Relaxed structures from a DFT study of Al on Ga's site at the threading screw (c-type) dislocation in GaN (P63mc)

They can include metastable forms and reference structures, such as a clean host or a free molecule. Learned potentials proposed many of the starting structures, and made any amorphous part.

The defect in the dipole's cell (AlGa335N336, charge -2), relaxed in r2SCAN:
672
Lattice="17.5781 -19.2567 2.5678 20.6375 19.2567 -2.5087 0 0 10.3674" pbc="T T T"
N 15.379 13.301 -1.391
N 16.967 10.536 -1.338
N 23.315 10.558 -1.302
N 24.896 13.326 -1.291
N 20.14 10.552 -1.242
N 18.547 13.312 -1.189
N 21.723 13.322 -1.16
N 23.292 16.092 -0.991
Ga 13.75 8.7 -0.917
Ga 26.522 8.724 -0.886
N 20.116 16.082 -0.948
Ga 15.346 11.454 -0.799
Ga 15.344 5.95 -0.657
Ga 24.927 5.973 -0.674
Ga 16.941 8.703 -0.682
Ga 23.333 8.721 -0.665
Ga 24.926 11.474 -0.731
Ga 20.136 8.717 -0.596
Ga 18.537 11.459 -0.618
Ga 21.733 11.467 -0.596
Ga 16.934 14.209 -0.573
Ga 18.541 5.963 -0.506
Ga 21.733 5.977 -0.509
Ga 20.128 14.212 -0.46
Ga 23.322 14.22 -0.509
N 4.248 3.241 -0.254
Ga 16.955 3.213 -0.324
Ga 20.147 3.225 -0.274
Ga 23.331 3.242 -0.342
Ga 18.516 16.956 -0.242
Ga 21.704 16.964 -0.226
Ga 12.199 0.462 0.024
Ga 15.385 0.466 -0.004
Ga 18.569 0.471 0.009
Ga 21.739 0.485 0.019
Ga 24.883 0.525 -0.005
N 32.814 3.212 -0.003
N 7.492 3.231 0.052
N 9.262 0.384 0.232
Ga 2.633 2.288 0.229
Ga 5.827 2.286 0.35
Ga 23.386 -2.258 0.387
Ga 34.458 2.259 0.379
N 28.249 -3.169 0.489
Ga 13.826 -2.285 0.484
N 9.051 5.954 0.498
N 31.23 5.963 0.473
Ga 26.564 -2.232 0.622
Ga 31.256 2.24 0.639
N 29.581 3.208 0.644
N 10.62 8.706 0.695
N 29.655 8.728 0.735
Ga 24.981 -5.013 0.787
N 8.948 -3.149 0.776
N 10.736 3.218 0.8
Ga 32.87 5.014 0.846
N 7.43 -5.928 0.919
Ga 12.243 -5.025 0.908
Ga 10.634 -2.245 0.938
Ga 9.05 2.384 0.862
Ga 7.395 5.032 0.868
N 28.064 5.964 0.93
N 12.223 5.946 0.969
N 13.793 8.699 1.039
Ga 10.649 -7.775 1.141
Ga 26.569 -7.78 1.081
N 31.378 -3.165 1.147
Ga 8.986 7.78 1.148
N 26.485 8.73 1.069
Ga 28.151 -4.997 1.189
N 15.391 11.442 1.154
N 24.9 11.495 1.224
N 5.812 -3.166 1.315
N 26.487 3.174 1.295
Ga 29.713 5.018 1.312
N 15.373 5.921 1.3
N 24.901 5.955 1.281
N 16.965 8.688 1.272
N 23.315 8.72 1.289
N 18.554 11.464 1.336
Ga 29.74 -7.788 1.446
Ga 9.063 -4.987 1.363
N 13.804 3.137 1.439
Ga 10.582 5.025 1.386
N 18.552 5.934 1.448
N 21.73 5.948 1.446
N 20.139 8.706 1.358
N 21.726 11.479 1.358
N 16.977 14.224 1.381
N 23.309 14.251 1.445
Ga 7.478 -7.774 1.498
N 34.52 -3.172 1.517
Ga 29.733 -2.201 1.537
Ga 12.164 7.787 1.536
Ga 28.115 7.799 1.546
N 20.139 14.235 1.493
N 16.975 3.165 1.633
N 23.332 3.184 1.615
Ga 13.756 10.537 1.647
Ga 31.327 -5.032 1.684
N 7.163 -0.373 1.663
N 28.241 0.359 1.722
N 20.155 3.179 1.682
Ga 26.523 10.563 1.717
N 18.548 16.992 1.711
N 21.714 17.001 1.729
Ga 5.877 -5.033 1.784
N 4.164 -0.391 1.805
Ga 28.121 2.301 1.834
Ga 26.53 5.049 1.809
Ga 15.347 7.782 1.84
Ga 15.369 13.257 1.84
Ga 7.397 -2.255 1.889
N 1.024 -0.41 1.852
N 32.878 -0.378 1.863
N 36.068 -0.413 1.919
Ga 13.751 5.026 1.868
Ga 24.932 7.807 1.85
Ga 16.951 10.527 1.893
Ga 23.335 10.558 1.928
Ga 24.929 13.317 1.937
N 29.531 -0.283 2.048
N 12.251 0.284 1.981
N 15.415 0.393 1.952
N 18.59 0.418 1.964
N 21.776 0.426 1.976
N 24.979 0.418 1.959
Ga 18.544 7.79 1.998
Ga 21.739 7.804 2.003
Ga 20.14 10.546 1.989
Ga 18.543 13.287 2.041
Ga 32.902 -2.294 2.149
Ga 12.232 2.217 2.055
Ga 16.949 5.041 2.099
Ga 23.338 5.059 2.087
Ga 21.734 13.301 2.069
N 18.611 -16.023 2.248
Ga 4.249 -2.281 2.187
N 2.62 2.351 2.186
Ga 20.145 5.051 2.165
Ga 23.322 16.056 2.236
N 15.399 -16.031 2.302
N 17.018 -2.338 2.281
N 20.21 -2.326 2.265
N 23.415 -2.319 2.347
Ga 8.807 0.345 2.309
Ga 15.382 2.287 2.319
Ga 24.947 2.321 2.28
N 34.448 2.341 2.339
N 5.803 2.38 2.299
Ga 20.127 16.041 2.28
N 13.839 -2.365 2.435
Ga 18.565 2.3 2.399
Ga 21.754 2.31 2.399
N 17.002 -13.29 2.5
N 20.213 -13.284 2.508
N 18.615 -5.071 2.487
N 21.814 -5.061 2.536
N 18.609 -10.549 2.605
N 17.012 -7.814 2.63
N 20.214 -7.806 2.617
N 15.42 -5.083 2.585
N 26.648 -2.336 2.601
Ga 2.601 0.461 2.588
Ga 5.718 0.474 2.583
N 31.237 2.421 2.628
N 13.791 -13.293 2.651
N 23.425 -13.287 2.688
N 15.404 -10.554 2.683
N 21.816 -10.544 2.683
N 25.011 -5.047 2.743
Ga 17.006 -0.453 2.703
Ga 20.184 -0.444 2.706
Ga 23.376 -0.427 2.734
Ga 34.48 0.44 2.684
Ga 31.364 0.542 2.68
Ga 37.655 0.452 2.665
Ga 17.015 -16.975 2.799
N 13.813 -7.818 2.795
N 23.414 -7.798 2.756
Ga 13.846 -0.462 2.757
Ga 26.582 -0.421 2.757
N 8.96 2.27 2.817
N 7.422 5.062 2.821
N 32.849 5.078 2.802
N 12.2 -10.54 2.909
N 25.016 -10.548 2.915
N 12.233 -5.093 2.86
N 10.68 -2.424 2.897
N 26.603 -7.796 3.038
Ga 18.618 -3.201 2.981
Ga 21.806 -3.186 3.018
Ga 4.202 3.212 2.973
Ga 15.417 -14.23 3.122
Ga 18.607 -14.222 3.057
Ga 21.794 -14.22 3.144
N 10.609 -7.774 3.098
N 28.202 -5.061 3.148
Ga 15.445 -3.212 3.069
Ga 10.719 -0.536 3.108
N 9.032 7.77 3.106
Ga 17.016 -11.473 3.236
Ga 20.203 -11.466 3.238
Ga 17.029 -5.962 3.205
Ga 20.211 -5.95 3.184
Ga 25.004 -3.162 3.193
Ga 32.874 3.196 3.22
Ga 15.431 -8.722 3.341
Ga 18.615 -8.713 3.257
Ga 21.799 -8.706 3.323
Ga 23.393 -5.939 3.313
N 9.01 -4.995 3.323
Ga 7.377 3.18 3.266
N 10.628 4.976 3.348
N 29.631 5.034 3.272
Ga 13.827 -11.474 3.386
Ga 23.385 -11.467 3.401
N 29.786 -7.797 3.403
Ga 13.853 -5.976 3.384
Ga 12.303 -3.242 3.365
Ga 24.976 -8.709 3.538
N 7.433 -7.757 3.455
N 29.929 -2.482 3.481
N 12.205 7.755 3.494
N 28.067 7.794 3.503
Ga 12.239 -8.708 3.57
Ga 26.559 -5.949 3.608
N 31.416 -5.087 3.633
N 13.791 10.531 3.603
Ga 10.65 -11.472 3.68
Ga 10.655 -5.937 3.726
N 5.845 -4.982 3.743
Ga 28.193 -3.231 3.712
Ga 8.98 5.927 3.723
Ga 31.288 5.941 3.699
N 26.488 10.563 3.672
N 7.428 -2.174 3.848
N 27.949 2.255 3.789
N 13.798 4.987 3.826
N 26.461 5.038 3.764
N 15.378 7.765 3.796
N 24.896 7.8 3.805
N 16.966 10.536 3.846
N 15.379 13.302 3.793
Ga 9.063 -8.699 3.901
Ga 28.151 -8.712 3.869
Ga 29.628 3.208 3.877
Ga 10.573 8.701 3.922
N 20.139 10.552 3.942
N 23.314 10.561 3.882
N 24.896 13.327 3.893
Ga 29.749 -5.967 4.034
Ga 9.08 -3.167 3.98
N 12.246 2.176 3.999
Ga 10.569 3.14 3.994
N 23.306 5.04 4.04
N 18.554 7.78 3.951
N 21.725 7.795 3.956
Ga 29.702 8.716 3.963
N 18.547 13.313 3.995
N 21.722 13.323 4.024
Ga 7.479 -5.933 4.146
N 32.988 -2.271 4.097
N 4.254 -2.234 4.143
Ga 29.725 -0.697 4.123
N 16.968 5.013 4.053
N 20.14 5.028 4.118
N 24.872 2.285 4.232
Ga 12.155 5.933 4.197
Ga 28.105 5.968 4.159
N 20.116 16.083 4.236
N 23.292 16.092 4.193
N 15.386 2.246 4.273
Ga 13.75 8.7 4.267
Ga 26.522 8.726 4.298
Ga 31.389 -3.302 4.398
N 18.56 2.265 4.353
N 21.727 2.276 4.352
Ga 15.346 11.454 4.384
Ga 5.896 -3.177 4.54
N 2.644 0.501 4.54
N 5.848 0.534 4.515
Ga 15.344 5.95 4.527
Ga 24.926 5.983 4.511
Ga 16.941 8.703 4.502
Ga 23.331 8.725 4.519
Ga 24.926 11.475 4.453
N 31.308 0.401 4.632
N 34.495 0.48 4.638
N 37.673 0.49 4.619
Ga 26.505 3.254 4.57
Ga 20.136 8.717 4.588
Ga 18.536 11.46 4.566
Ga 21.732 11.469 4.588
Ga 16.934 14.209 4.611
Ga 34.523 -3.23 4.743
N 13.779 -0.511 4.713
N 16.979 -0.491 4.658
N 20.16 -0.482 4.66
N 23.316 -0.476 4.687
N 26.4 -0.476 4.718
Ga 13.745 3.199 4.662
Ga 18.541 5.964 4.677
Ga 21.733 5.978 4.675
Ga 20.127 14.212 4.724
Ga 23.322 14.221 4.675
N 17.008 -16.918 4.756
Ga 23.325 3.243 4.844
N 18.603 -3.227 4.936
Ga 7.506 -0.406 4.902
Ga 28.008 0.518 4.93
N 4.247 3.241 4.93
Ga 16.954 3.213 4.86
Ga 20.144 3.225 4.91
Ga 18.515 16.956 4.942
N 18.606 -14.175 5.012
N 15.396 -3.234 5.025
N 21.808 -3.22 4.975
Ga 4.258 -0.45 5.038
Ga 21.704 16.964 4.958
N 15.406 -14.181 5.078
N 21.802 -14.165 5.098
N 20.216 -5.963 5.138
Ga 1.056 -0.462 5.081
Ga 32.891 -0.506 5.076
Ga 36.084 -0.475 5.145
N 10.465 -0.408 5.09
N 17.008 -11.443 5.189
N 20.21 -11.437 5.192
N 18.613 -8.703 5.21
N 17.009 -5.968 5.159
N 25.019 -3.214 5.154
Ga 12.198 0.462 5.208
Ga 15.384 0.466 5.179
Ga 18.568 0.471 5.192
Ga 21.739 0.484 5.202
Ga 24.88 0.521 5.182
N 7.492 3.231 5.236
N 32.812 3.211 5.181
N 13.806 -11.444 5.34
N 15.407 -8.706 5.295
N 21.817 -8.702 5.277
N 13.798 -5.965 5.34
N 23.422 -5.96 5.27
N 12.169 -3.208 5.328
N 23.412 -11.447 5.355
N 9.262 0.384 5.416
Ga 2.633 2.288 5.413
Ga 15.416 -16.062 5.528
Ga 18.602 -16.051 5.476
N 12.2 -8.704 5.526
N 25.018 -8.714 5.495
Ga 17.009 -2.284 5.51
Ga 20.197 -2.278 5.493
Ga 5.827 2.286 5.533
N 10.608 -11.465 5.637
N 26.622 -5.954 5.568
Ga 23.385 -2.26 5.571
Ga 34.457 2.259 5.563
Ga 17.012 -13.304 5.729
Ga 20.195 -13.296 5.737
N 10.592 -5.937 5.686
Ga 18.612 -5.034 5.716
N 28.25 -3.169 5.673
Ga 13.826 -2.285 5.667
N 9.051 5.954 5.682
N 31.227 5.962 5.657
Ga 18.608 -10.545 5.835
N 28.199 -8.725 5.827
Ga 20.206 -7.786 5.847
Ga 15.427 -5.04 5.815
Ga 21.8 -5.026 5.765
Ga 26.564 -2.233 5.805
Ga 31.251 2.242 5.825
N 29.573 3.206 5.826
Ga 13.831 -13.304 5.877
Ga 23.378 -13.301 5.915
Ga 15.424 -10.549 5.913
Ga 21.794 -10.542 5.912
N 9.02 -8.702 5.857
Ga 17.02 -7.792 5.861
N 10.62 8.706 5.878
N 29.655 8.727 5.919
Ga 13.833 -7.793 6.025
Ga 23.392 -7.783 5.985
N 29.792 -5.952 5.991
Ga 24.981 -5.013 5.97
N 8.948 -3.148 5.959
Ga 9.05 2.384 6.046
N 10.736 3.218 5.983
Ga 32.869 5.013 6.03
Ga 24.98 -10.551 6.143
Ga 12.238 -10.548 6.136
N 7.43 -5.927 6.103
Ga 12.243 -5.024 6.092
Ga 10.634 -2.245 6.122
Ga 7.395 5.032 6.051
N 28.058 5.96 6.115
N 12.223 5.946 6.153
N 13.793 8.699 6.223
Ga 10.65 -7.773 6.325
Ga 26.569 -7.78 6.265
N 31.377 -3.164 6.331
Ga 8.986 7.78 6.332
N 26.485 8.729 6.253
N 15.391 11.442 6.338
Ga 28.152 -4.996 6.373
N 24.9 11.495 6.408
Ga 9.063 -4.986 6.546
N 5.812 -3.166 6.499
N 26.491 3.172 6.522
Ga 29.709 5.014 6.495
N 15.373 5.921 6.483
N 24.907 5.951 6.469
N 16.965 8.688 6.456
N 20.139 8.706 6.542
N 23.315 8.719 6.474
N 18.554 11.464 6.519
N 21.727 11.478 6.541
Ga 29.74 -7.788 6.63
N 13.804 3.137 6.623
Ga 10.582 5.025 6.57
N 18.552 5.934 6.632
N 21.73 5.948 6.629
N 16.977 14.224 6.564
N 23.309 14.251 6.629
Ga 7.478 -7.773 6.682
N 34.52 -3.172 6.7
Ga 29.733 -2.2 6.722
Ga 12.164 7.787 6.719
Ga 28.113 7.796 6.729
N 20.139 14.235 6.677
N 7.163 -0.373 6.847
N 16.974 3.165 6.817
N 23.332 3.182 6.801
Ga 13.756 10.537 6.831
Ga 31.326 -5.032 6.868
N 28.243 0.364 6.914
N 20.154 3.179 6.866
Ga 26.523 10.563 6.9
N 18.549 16.992 6.895
N 21.714 17.001 6.912
Ga 5.877 -5.032 6.968
N 1.023 -0.41 7.036
N 4.164 -0.391 6.989
N 32.878 -0.377 7.046
Ga 28.123 2.3 7.041
Ga 26.53 5.046 7.016
Ga 15.347 7.782 7.024
Ga 24.933 7.806 7.034
Ga 15.369 13.258 7.024
Ga 7.397 -2.255 7.072
N 36.068 -0.412 7.103
N 15.414 0.393 7.136
N 18.589 0.418 7.148
N 24.975 0.418 7.147
Ga 13.751 5.026 7.052
Ga 16.95 10.527 7.076
Ga 23.335 10.557 7.112
Ga 24.93 13.316 7.12
N 29.533 -0.281 7.235
N 12.251 0.284 7.165
N 21.774 0.425 7.159
Ga 12.232 2.217 7.239
Ga 18.544 7.791 7.182
Ga 21.739 7.804 7.187
Ga 20.14 10.546 7.173
Ga 18.543 13.287 7.224
Ga 32.902 -2.293 7.333
Ga 16.949 5.041 7.283
Ga 20.145 5.051 7.349
Ga 23.337 5.058 7.27
Ga 21.734 13.301 7.253
N 18.611 -16.023 7.432
Ga 4.249 -2.28 7.371
N 20.21 -2.326 7.449
N 2.619 2.351 7.369
Ga 23.322 16.056 7.42
N 15.398 -16.031 7.486
N 17.018 -2.338 7.465
N 23.414 -2.32 7.531
Ga 8.807 0.345 7.492
Ga 15.382 2.287 7.503
Ga 24.943 2.319 7.474
N 34.446 2.342 7.523
N 5.803 2.38 7.482
Ga 20.127 16.041 7.464
N 13.839 -2.365 7.619
Ga 18.564 2.3 7.583
Ga 21.752 2.309 7.582
N 17.002 -13.29 7.684
N 20.212 -13.284 7.692
N 18.615 -5.071 7.67
N 21.813 -5.061 7.72
N 13.79 -13.293 7.835
N 18.609 -10.549 7.789
N 17.012 -7.814 7.814
N 20.214 -7.806 7.801
N 15.42 -5.083 7.769
N 26.647 -2.338 7.783
Ga 2.601 0.461 7.771
Ga 5.718 0.474 7.766
Ga 37.654 0.452 7.848
N 31.231 2.422 7.814
N 23.425 -13.287 7.872
N 15.404 -10.554 7.867
N 21.816 -10.544 7.867
N 23.414 -7.798 7.94
N 25.011 -5.048 7.926
Ga 13.846 -0.462 7.941
Ga 17.006 -0.454 7.887
Ga 20.183 -0.444 7.89
Ga 23.373 -0.429 7.918
Ga 26.578 -0.425 7.942
Ga 34.48 0.441 7.868
Ga 31.365 0.544 7.864
Ga 17.015 -16.975 7.983
N 13.813 -7.818 7.979
N 12.232 -5.093 8.044
N 8.96 2.27 8.001
N 7.422 5.062 8.005
N 32.848 5.078 7.985
N 12.199 -10.541 8.092
N 25.016 -10.548 8.099
N 10.68 -2.424 8.081
Ga 18.607 -14.222 8.241
N 26.603 -7.796 8.221
Ga 18.617 -3.201 8.164
Ga 21.805 -3.187 8.202
Ga 4.202 3.212 8.157
Ga 15.416 -14.23 8.306
Ga 21.794 -14.22 8.328
N 10.609 -7.775 8.282
N 28.203 -5.061 8.332
Ga 15.445 -3.212 8.253
Ga 10.719 -0.536 8.292
N 9.032 7.77 8.29
Ga 17.016 -11.473 8.419
Ga 20.203 -11.466 8.422
Ga 18.615 -8.713 8.44
Ga 17.029 -5.962 8.389
Ga 20.21 -5.95 8.368
Ga 25.004 -3.163 8.377
Ga 7.377 3.18 8.449
Ga 32.871 3.196 8.404
Ga 15.43 -8.722 8.525
Ga 21.799 -8.706 8.507
Ga 23.393 -5.939 8.497
N 9.01 -4.995 8.507
Ga 12.303 -3.242 8.549
N 10.628 4.976 8.531
N 29.628 5.035 8.455
Ga 13.827 -11.474 8.569
Ga 23.385 -11.467 8.584
N 7.433 -7.757 8.639
N 29.786 -7.797 8.587
Ga 13.853 -5.976 8.568
Ga 24.976 -8.709 8.722
N 29.928 -2.478 8.667
N 12.205 7.755 8.677
N 28.062 7.786 8.686
Ga 12.239 -8.709 8.753
Ga 26.559 -5.948 8.792
N 31.416 -5.086 8.817
N 13.791 10.53 8.786
Ga 10.649 -11.473 8.864
Ga 10.655 -5.937 8.91
N 5.845 -4.982 8.926
Ga 28.193 -3.231 8.897
Ga 8.98 5.927 8.906
Ga 31.286 5.94 8.882
N 26.487 10.561 8.856
N 7.428 -2.174 9.031
N 27.913 2.285 9.001
N 13.798 4.987 9.01
N 26.46 4.986 8.981
N 15.378 7.765 8.979
N 24.899 7.792 8.988
Ga 9.063 -8.7 9.085
Ga 28.151 -8.712 9.053
Ga 29.613 3.212 9.068
N 18.554 7.78 9.135
N 21.726 7.794 9.14
Ga 10.573 8.701 9.105
Ga 29.699 8.711 9.146
Ga 29.749 -5.967 9.218
Ga 9.08 -3.167 9.164
N 12.246 2.176 9.183
Ga 10.569 3.14 9.178
N 16.968 5.013 9.237
N 23.303 5.039 9.222
Ga 7.479 -5.933 9.33
N 32.988 -2.27 9.28
N 4.254 -2.234 9.326
Ga 29.722 -0.692 9.308
N 20.14 5.028 9.302
Ga 28.097 5.959 9.344
N 24.903 2.307 9.428
Ga 12.155 5.932 9.38
N 15.387 2.246 9.457
N 18.562 2.265 9.537
N 21.732 2.276 9.536
Ga 31.389 -3.301 9.581
Ga 5.896 -3.177 9.724
N 2.644 0.501 9.724
N 5.848 0.534 9.699
N 16.98 -0.491 9.841
N 20.161 -0.481 9.844
N 31.309 0.402 9.818
N 34.495 0.48 9.821
N 37.673 0.49 9.802
Ga 13.745 3.199 9.845
Al 26.491 3.237 9.758
N 17.007 -16.918 9.94
Ga 34.523 -3.23 9.927
N 13.779 -0.511 9.896
N 23.318 -0.472 9.871
N 26.397 -0.479 9.899
N 18.603 -3.227 10.119
Ga 7.506 -0.406 10.085
Ga 28.001 0.525 10.107
N 18.606 -14.175 10.195
N 15.396 -3.234 10.209
N 21.809 -3.219 10.158
Ga 4.258 -0.45 10.222
N 15.406 -14.181 10.261
N 21.802 -14.165 10.281
N 17.009 -5.968 10.343
N 20.216 -5.962 10.322
N 25.02 -3.214 10.338
Ga 1.056 -0.462 10.264
Ga 32.892 -0.506 10.26
Ga 36.084 -0.475 10.328
N 10.465 -0.409 10.273
N 17.008 -11.443 10.373
N 20.21 -11.437 10.375
N 18.613 -8.703 10.394
N 13.805 -11.444 10.524
N 23.412 -11.447 10.539
N 15.407 -8.706 10.479
N 21.817 -8.702 10.461
N 13.798 -5.965 10.524
N 23.422 -5.96 10.454
N 12.169 -3.209 10.512
Ga 15.415 -16.062 10.712
Ga 18.601 -16.051 10.66
N 12.2 -8.704 10.71
N 25.018 -8.714 10.679
Ga 17.009 -2.284 10.694
Ga 20.197 -2.277 10.676
N 10.607 -11.466 10.821
N 26.622 -5.954 10.751
Ga 17.011 -13.304 10.913
Ga 20.195 -13.296 10.921
N 10.591 -5.938 10.87
Ga 18.613 -5.034 10.9
Ga 21.801 -5.025 10.949
Ga 18.608 -10.545 11.019
N 9.019 -8.705 11.041
N 28.199 -8.725 11.011
Ga 17.019 -7.792 11.045
Ga 20.206 -7.786 11.031
Ga 15.427 -5.04 10.999
Ga 13.83 -13.304 11.061
Ga 23.378 -13.301 11.098
Ga 15.423 -10.549 11.096
Ga 21.794 -10.542 11.096
Ga 13.833 -7.793 11.209
Ga 23.392 -7.783 11.169
N 29.792 -5.952 11.175
Ga 24.98 -10.551 11.327
Ga 12.237 -10.549 11.32
